Relaxed structures from a DFT study of S on As's site at the As core of the perfect 60° dislocation in GaAs (F-43m)

They can include metastable forms and reference structures, such as a clean host or a free molecule. Learned potentials proposed many of the starting structures, and made any amorphous part.

The defect in the dipole's cell (As287Ga288S, charge -1), relaxed in r2SCAN:
576
Lattice="18.9511 -19.7375 -0.8986 22.6495 19.7375 0.508 0 0 16.0337" pbc="T T T"
As 24.822 -0.431 -0.238
As 23.022 -3.71 0.007
Ga 18.37 -2.897 0.019
Ga 25.329 -2.868 0.002
Ga 23.186 -6.172 0.137
As 20.64 -16.86 0.211
Ga 23.014 -16.023 0.208
As 23.184 -13.558 0.232
Ga 25.547 -12.763 0.243
As 25.605 -10.275 0.221
Ga 20.927 -9.455 0.222
As 20.878 -6.995 0.166
As 27.96 -6.923 0.194
Ga 16.28 -6.228 0.247
As 16.143 -3.788 0.155
As 30.347 -3.438 0.174
Ga 16.12 -16.036 0.269
As 16.273 -13.581 0.331
Ga 18.575 -12.743 0.267
As 18.622 -10.287 0.271
Ga 27.953 -9.441 0.255
Ga 30.303 -5.987 0.272
As 11.174 -0.65 0.347
Ga 14.065 -9.482 0.393
As 14.012 -7.057 0.4
Ga 11.645 -3.029 0.439
As 11.783 -10.29 0.522
Ga 32.882 -2.74 0.497
Ga 9.475 -6.369 0.636
As 7.163 -7.048 0.736
As 40.433 -0.437 0.666
As 33.521 -0.319 0.725
Ga 35.924 0.439 0.68
As 9.47 -3.986 0.764
As 36.464 2.867 0.837
Ga 5.171 -2.856 0.888
Ga 32.131 3.964 1.012
Ga 34.439 7.039 0.967
As 5.715 -0.44 1.079
Ga 8.134 0.334 1.081
Ga 1.196 0.443 1.057
As 8.82 2.739 1.122
As 32.126 6.356 1.068
As 29.893 3.115 1.164
Ga 11.368 3.415 1.211
As 11.319 5.976 1.217
Ga 29.813 10.281 1.173
Ga 13.648 6.916 1.317
Ga 27.559 7.08 1.253
As 13.658 9.436 1.267
As 27.521 9.5 1.268
Ga 16.002 10.265 1.346
Ga 25.331 13.591 1.35
Ga 25.448 3.742 1.408
As 18.406 6.146 1.405
As 25.311 6.188 1.354
Ga 20.712 6.98 1.405
As 20.67 9.44 1.379
Ga 22.974 10.28 1.356
As 23.029 12.737 1.386
As 16.067 12.752 1.353
Ga 18.425 13.553 1.399
As 25.506 16.042 1.429
As 16.26 2.832 1.453
As 23.21 2.859 1.5
Ga 18.562 3.683 1.489
As 18.628 16.017 1.461
Ga 20.997 16.863 1.475
As 14.47 -0.553 1.556
As 21.373 -0.444 1.747
Ga 16.693 0.393 1.686
Ga 23.627 0.42 1.728
As 28.273 -0.355 1.771
As 19.54 -3.724 2.042
As 26.609 -3.653 2.048
Ga 21.813 -2.883 1.988
Ga 30.28 0.887 2.036
Ga 14.942 -2.939 2.108
Ga 28.959 -2.763 2.113
Ga 19.53 -16.023 2.223
Ga 22.033 -12.733 2.237
As 22.091 -10.268 2.227
Ga 24.421 -9.451 2.216
As 17.431 -7.027 2.248
As 24.391 -6.977 2.156
Ga 19.708 -6.179 2.167
Ga 26.719 -6.131 2.173
As 17.198 -16.883 2.26
As 19.705 -13.564 2.263
Ga 15.175 -12.731 2.35
As 29.121 -10.323 2.274
Ga 17.485 -9.472 2.286
As 31.48 -6.888 2.305
As 15.196 -10.294 2.382
Ga 12.873 -6.27 2.426
As 12.757 -3.855 2.417
Ga 10.636 -9.52 2.55
Ga 33.858 -6.122 2.453
As 34.026 -3.642 2.505
As 10.614 -7.119 2.613
Ga 36.457 -2.865 2.572
As 36.985 -0.434 2.675
Ga 39.357 0.418 2.68
Ga 6.075 -6.204 2.765
Ga 8.462 -3.086 2.812
Ga 32.571 0.716 2.769
As 6.162 -3.772 2.868
Ga 35.457 3.781 2.863
As 35.535 6.207 2.949
As 33.166 3.078 2.983
As 9.054 -0.721 3.117
As 2.282 -0.413 3.051
Ga 4.658 0.441 3.083
As 5.203 2.867 3.102
Ga 7.647 3.624 3.124
As 7.757 6.113 3.148
Ga 30.991 7.115 3.097
Ga 28.762 3.909 3.183
As 28.712 6.319 3.241
Ga 10.14 6.885 3.202
As 30.963 9.519 3.155
Ga 12.489 10.323 3.25
As 12.674 2.712 3.268
As 14.879 6.121 3.347
Ga 26.394 10.311 3.288
As 26.428 12.747 3.338
Ga 13.136 0.255 3.399
As 26.596 2.915 3.418
Ga 14.994 3.64 3.411
As 21.885 6.159 3.413
Ga 17.208 6.966 3.395
Ga 24.163 7.008 3.364
As 17.183 9.44 3.36
As 24.115 9.458 3.353
Ga 19.511 10.263 3.383
As 19.576 12.727 3.401
Ga 21.903 13.566 3.401
As 19.773 2.856 3.517
Ga 22.047 3.704 3.491
As 22.105 16.024 3.467
Ga 24.438 16.893 3.451
As 17.922 -0.447 3.724
Ga 20.178 0.413 3.711
Ga 27.048 0.497 3.728
As 24.821 -0.43 3.776
As 23.024 -3.709 4.02
Ga 18.348 -2.881 4.018
Ga 25.33 -2.868 4.014
Ga 23.187 -6.171 4.147
As 16.113 -3.761 4.122
As 20.643 -16.858 4.217
Ga 23.017 -16.023 4.209
As 23.184 -13.558 4.238
Ga 25.546 -12.761 4.246
As 25.604 -10.273 4.227
Ga 20.928 -9.454 4.232
As 20.879 -6.994 4.178
As 27.958 -6.915 4.2
Ga 16.273 -6.202 4.247
As 30.346 -3.435 4.183
Ga 16.119 -16.035 4.277
As 16.273 -13.58 4.338
Ga 18.577 -12.744 4.278
As 18.624 -10.289 4.284
Ga 27.949 -9.428 4.255
Ga 30.304 -5.983 4.281
Ga 14.066 -9.482 4.404
As 14.013 -7.056 4.413
Ga 11.651 -3.014 4.437
As 11.152 -0.639 4.402
As 11.783 -10.289 4.529
Ga 32.881 -2.74 4.505
Ga 9.475 -6.362 4.646
As 7.165 -7.043 4.745
As 40.44 -0.435 4.673
As 33.52 -0.319 4.734
Ga 35.922 0.439 4.689
As 9.478 -3.975 4.774
As 36.463 2.866 4.846
Ga 5.176 -2.85 4.899
Ga 32.131 3.963 5.02
Ga 34.439 7.039 4.975
As 5.721 -0.436 5.092
Ga 1.206 0.443 5.062
Ga 8.142 0.352 5.099
As 8.818 2.758 5.135
As 32.126 6.356 5.077
As 29.893 3.114 5.173
Ga 11.351 3.467 5.231
As 11.313 6.014 5.232
Ga 29.814 10.284 5.182
Ga 13.649 6.935 5.323
Ga 27.56 7.082 5.263
As 13.659 9.45 5.275
As 27.522 9.503 5.278
Ga 25.45 3.743 5.419
As 18.409 6.152 5.413
As 25.313 6.19 5.365
Ga 20.715 6.983 5.413
As 20.673 9.444 5.387
Ga 16.005 10.274 5.355
Ga 22.976 10.283 5.365
As 23.032 12.74 5.396
As 16.069 12.759 5.362
Ga 18.428 13.558 5.408
Ga 25.334 13.593 5.359
As 25.511 16.044 5.44
As 14.483 -0.553 5.476
As 16.259 2.836 5.458
As 23.213 2.86 5.512
Ga 18.561 3.689 5.495
As 18.631 16.021 5.469
Ga 21.001 16.866 5.482
Ga 16.699 0.394 5.671
Ga 23.62 0.42 5.741
As 21.362 -0.441 5.762
As 28.273 -0.355 5.782
As 19.526 -3.716 6.043
Ga 21.803 -2.88 5.995
Ga 30.279 0.888 6.048
As 26.61 -3.654 6.059
Ga 14.943 -2.927 6.103
Ga 28.959 -2.763 6.124
Ga 19.532 -16.023 6.231
Ga 22.035 -12.734 6.245
As 22.093 -10.27 6.236
Ga 24.423 -9.451 6.225
As 24.392 -6.977 6.165
Ga 19.703 -6.172 6.174
Ga 26.72 -6.133 6.185
As 17.2 -16.882 6.267
As 19.707 -13.564 6.274
As 29.112 -10.292 6.277
Ga 17.482 -9.463 6.292
As 17.424 -7.015 6.251
As 31.481 -6.884 6.315
Ga 15.176 -12.733 6.358
As 15.198 -10.296 6.391
Ga 12.871 -6.259 6.435
As 12.754 -3.84 6.426
Ga 33.859 -6.12 6.463
As 34.026 -3.64 6.514
Ga 10.638 -9.52 6.557
As 10.616 -7.118 6.62
Ga 36.457 -2.865 6.581
As 36.986 -0.434 6.682
Ga 39.359 0.419 6.685
Ga 6.084 -6.192 6.775
Ga 8.489 -3.061 6.824
Ga 32.571 0.716 6.779
As 6.183 -3.755 6.878
Ga 35.457 3.781 6.871
As 33.166 3.078 6.992
As 35.536 6.207 6.957
As 2.284 -0.412 7.061
Ga 4.658 0.442 7.093
As 5.195 2.87 7.11
Ga 7.631 3.632 7.131
Ga 30.992 7.116 7.105
As 9.075 -0.678 7.159
Ga 28.762 3.909 7.192
As 7.751 6.122 7.155
Ga 10.119 6.934 7.195
As 30.965 9.52 7.163
Ga 13.251 0.29 7.341
As 12.665 2.739 7.269
As 28.712 6.319 7.25
Ga 12.49 10.33 7.26
Ga 26.397 10.315 7.298
As 26.434 12.754 7.347
As 26.597 2.914 7.428
Ga 14.985 3.659 7.404
As 14.879 6.135 7.352
As 21.883 6.159 7.423
Ga 17.21 6.97 7.402
Ga 24.163 7.009 7.373
As 17.184 9.444 7.369
As 24.116 9.46 7.362
Ga 19.512 10.264 7.392
As 19.577 12.729 7.41
Ga 21.904 13.566 7.41
As 19.766 2.856 7.525
Ga 22.042 3.703 7.501
As 22.105 16.024 7.476
Ga 24.437 16.893 7.459
As 17.885 -0.445 7.743
Ga 20.152 0.411 7.725
Ga 27.045 0.496 7.737
As 24.816 -0.431 7.787
As 23.019 -3.709 8.025
Ga 18.343 -2.877 8.025
Ga 25.327 -2.869 8.022
As 16.107 -3.751 8.127
As 20.641 -16.86 8.226
Ga 23.014 -16.021 8.22
As 23.185 -13.557 8.248
As 25.604 -10.272 8.239
Ga 20.927 -9.454 8.239
As 20.876 -6.993 8.183
As 27.96 -6.917 8.214
Ga 23.185 -6.171 8.156
As 30.347 -3.436 8.192
Ga 16.121 -16.036 8.286
As 16.274 -13.58 8.347
Ga 25.546 -12.759 8.258
Ga 18.576 -12.739 8.286
As 18.621 -10.282 8.292
Ga 27.95 -9.432 8.276
Ga 16.271 -6.194 8.255
Ga 30.304 -5.983 8.292
As 11.282 -0.632 8.348
Ga 14.067 -9.483 8.41
As 14.015 -7.057 8.417
As 11.784 -10.29 8.536
Ga 11.668 -3.043 8.475
Ga 32.882 -2.739 8.515
Ga 9.48 -6.359 8.651
As 40.436 -0.437 8.68
As 33.522 -0.318 8.743
Ga 35.925 0.44 8.697
As 7.168 -7.041 8.754
As 9.478 -3.969 8.788
Ga 5.18 -2.849 8.907
As 36.465 2.867 8.854
Ga 32.132 3.963 9.029
Ga 34.44 7.039 8.983
As 5.73 -0.431 9.103
Ga 1.199 0.442 9.068
Ga 8.146 0.36 9.14
As 8.801 2.775 9.141
As 32.127 6.356 9.085
As 29.894 3.114 9.181
Ga 11.302 3.57 9.187
As 11.29 6.074 9.213
Ga 29.816 10.286 9.19
Ga 13.647 6.932 9.333
Ga 27.56 7.082 9.271
As 13.658 9.448 9.286
As 27.523 9.503 9.286
Ga 25.447 3.741 9.428
As 18.402 6.148 9.422
As 25.312 6.188 9.374
Ga 20.71 6.98 9.422
As 20.67 9.44 9.396
Ga 16.003 10.27 9.366
Ga 22.974 10.281 9.374
As 23.031 12.738 9.404
As 16.068 12.756 9.372
Ga 18.426 13.555 9.418
Ga 25.334 13.594 9.368
As 25.513 16.046 9.447
As 14.436 -0.537 9.521
As 16.247 2.846 9.454
As 23.209 2.858 9.52
Ga 18.558 3.687 9.504
As 18.629 16.018 9.478
Ga 20.998 16.864 9.49
Ga 16.66 0.419 9.694
Ga 23.61 0.418 9.75
As 21.349 -0.444 9.771
As 28.274 -0.356 9.789
As 19.525 -3.721 10.045
Ga 21.801 -2.882 10.002
As 26.609 -3.655 10.067
Ga 14.929 -2.915 10.104
Ga 28.959 -2.764 10.132
Ga 30.28 0.887 10.053
Ga 19.531 -16.024 10.239
As 22.092 -10.269 10.244
Ga 24.422 -9.452 10.236
As 24.391 -6.978 10.173
Ga 19.702 -6.175 10.18
Ga 26.719 -6.132 10.195
As 17.199 -16.883 10.276
As 19.707 -13.565 10.28
Ga 22.035 -12.734 10.255
As 29.117 -10.313 10.299
Ga 17.48 -9.457 10.302
As 17.419 -7.006 10.262
As 31.48 -6.888 10.325
Ga 15.177 -12.732 10.366
As 15.197 -10.295 10.399
Ga 12.876 -6.281 10.445
As 12.767 -3.863 10.45
Ga 33.857 -6.122 10.472
As 34.026 -3.642 10.523
Ga 10.638 -9.523 10.563
As 10.616 -7.121 10.626
Ga 36.457 -2.865 10.589
As 36.986 -0.435 10.691
Ga 12.473 0.314 10.652
Ga 39.358 0.418 10.694
Ga 6.072 -6.21 10.784
Ga 8.454 -3.107 10.842
Ga 32.572 0.716 10.787
As 6.154 -3.779 10.89
Ga 35.458 3.781 10.88
As 33.167 3.078 11
As 35.536 6.208 10.965
As 2.275 -0.414 11.065
Ga 4.646 0.443 11.097
As 5.193 2.869 11.12
Ga 7.628 3.638 11.146
Ga 30.992 7.115 11.113
As 9.011 -0.741 11.177
As 12.547 2.747 11.167
Ga 28.763 3.909 11.199
As 7.75 6.122 11.17
Ga 10.128 6.9 11.237
As 30.965 9.519 11.171
As 28.713 6.319 11.258
Ga 12.488 10.324 11.273
Ga 26.391 10.306 11.306
As 26.598 2.914 11.436
Ga 14.936 3.574 11.401
As 14.85 6.076 11.363
As 21.877 6.151 11.43
Ga 17.184 6.936 11.413
Ga 24.158 7.003 11.382
As 17.171 9.419 11.377
As 24.11 9.452 11.37
Ga 19.5 10.249 11.401
As 19.57 12.717 11.418
As 26.424 12.742 11.356
Ga 21.898 13.56 11.418
As 19.759 2.845 11.532
Ga 22.037 3.695 11.51
As 22.1 16.019 11.483
Ga 24.433 16.89 11.465
As 17.863 -0.466 11.743
Ga 20.137 0.402 11.736
Ga 27.047 0.496 11.742
As 24.82 -0.432 11.79
As 23.02 -3.71 12.032
Ga 18.346 -2.894 12.03
Ga 25.328 -2.87 12.029
As 16.097 -3.732 12.141
As 20.641 -16.86 12.235
Ga 23.014 -16.023 12.232
As 25.604 -10.274 12.249
Ga 20.927 -9.455 12.247
As 20.877 -6.995 12.19
As 27.959 -6.921 12.223
Ga 23.185 -6.173 12.163
As 30.346 -3.438 12.2
Ga 16.12 -16.036 12.294
As 23.184 -13.558 12.258
Ga 25.545 -12.761 12.272
Ga 18.576 -12.743 12.292
As 18.623 -10.286 12.296
Ga 27.951 -9.436 12.287
Ga 16.264 -6.184 12.268
Ga 30.303 -5.986 12.3
As 16.274 -13.581 12.355
Ga 14.069 -9.487 12.421
As 14.016 -7.062 12.431
Ga 11.659 -2.991 12.448
As 11.143 -0.605 12.396
As 11.784 -10.288 12.545
Ga 32.882 -2.74 12.523
Ga 9.483 -6.367 12.661
As 40.436 -0.437 12.689
Ga 35.924 0.44 12.706
As 7.169 -7.044 12.762
As 9.494 -3.981 12.794
As 33.521 -0.319 12.751
Ga 5.16 -2.86 12.919
As 36.464 2.866 12.863
Ga 32.132 3.964 13.037
Ga 34.44 7.04 12.992
As 5.682 -0.44 13.114
Ga 8.08 0.344 13.132
Ga 1.2 0.442 13.077
As 32.127 6.357 13.093
As 8.781 2.74 13.154
As 29.894 3.115 13.189
Ga 11.307 3.407 13.231
As 11.307 5.973 13.249
Ga 29.816 10.283 13.199
Ga 13.638 6.908 13.344
Ga 27.56 7.081 13.279
As 13.655 9.43 13.292
As 27.523 9.501 13.294
Ga 25.449 3.741 13.435
As 18.382 6.109 13.429
As 25.312 6.188 13.381
Ga 20.693 6.956 13.429
As 20.66 9.422 13.404
Ga 15.999 10.261 13.372
Ga 22.965 10.27 13.382
As 16.065 12.749 13.379
As 23.023 12.729 13.412
Ga 18.423 13.552 13.425
Ga 25.325 13.586 13.376
As 16.2 2.755 13.471
As 23.211 2.857 13.527
Ga 18.52 3.635 13.506
As 18.628 16.016 13.485
As 25.498 16.038 13.456
Ga 20.998 16.863 13.498
S 14.567 -0.694 13.745
Ga 16.677 0.32 13.742
As 21.359 -0.446 13.77
As 28.276 -0.356 13.795
Ga 23.618 0.418 13.751
Ga 21.805 -2.885 14.009
As 19.529 -3.724 14.055
As 26.61 -3.655 14.074
Ga 28.959 -2.764 14.139
Ga 30.281 0.888 14.062
Ga 19.531 -16.024 14.249
Ga 24.422 -9.452 14.244
As 24.391 -6.978 14.181
Ga 19.705 -6.179 14.189
Ga 26.72 -6.133 14.202
Ga 14.991 -2.985 14.194
As 17.199 -16.883 14.285
As 19.706 -13.565 14.288
Ga 22.034 -12.734 14.264
As 22.091 -10.27 14.252
As 29.119 -10.328 14.303
Ga 17.482 -9.465 14.305
As 17.424 -7.017 14.262
As 31.479 -6.893 14.331
Ga 15.176 -12.735 14.375
As 15.198 -10.299 14.409
Ga 12.88 -6.248 14.446
As 12.766 -3.822 14.438
Ga 33.856 -6.125 14.478
As 34.026 -3.644 14.53
Ga 10.643 -9.516 14.574
As 10.625 -7.113 14.638
Ga 36.457 -2.867 14.597
As 36.986 -0.435 14.699
Ga 39.358 0.418 14.703
Ga 6.074 -6.208 14.79
Ga 8.462 -3.096 14.833
Ga 32.572 0.716 14.795
As 6.162 -3.776 14.892
Ga 35.457 3.781 14.888
As 33.166 3.078 15.009
As 35.535 6.207 14.974
As 9.053 -0.73 15.132
As 2.267 -0.414 15.08
Ga 4.634 0.442 15.118
As 5.192 2.866 15.132
Ga 30.994 7.118 15.121
Ga 7.632 3.625 15.164
Ga 28.764 3.91 15.208
As 7.753 6.111 15.178
Ga 10.137 6.879 15.236
As 30.969 9.523 15.18
As 12.695 2.651 15.256
As 28.714 6.32 15.266
Ga 12.488 10.316 15.278
Ga 26.391 10.307 15.313
As 26.599 2.915 15.444
Ga 14.987 3.623 15.437
As 14.874 6.105 15.369
As 21.878 6.153 15.437
Ga 17.202 6.952 15.42
Ga 24.158 7.004 15.388
As 17.179 9.429 15.384
As 24.111 9.453 15.377
Ga 19.506 10.255 15.408
As 19.572 12.721 15.426
As 26.425 12.743 15.362
Ga 21.898 13.561 15.426
Ga 13.226 0.186 15.467
As 19.76 2.846 15.539
Ga 22.037 3.698 15.513
As 22.098 16.02 15.493
Ga 24.429 16.89 15.477
Ga 20.172 0.407 15.74
Ga 27.049 0.496 15.749
As 17.916 -0.467 15.775
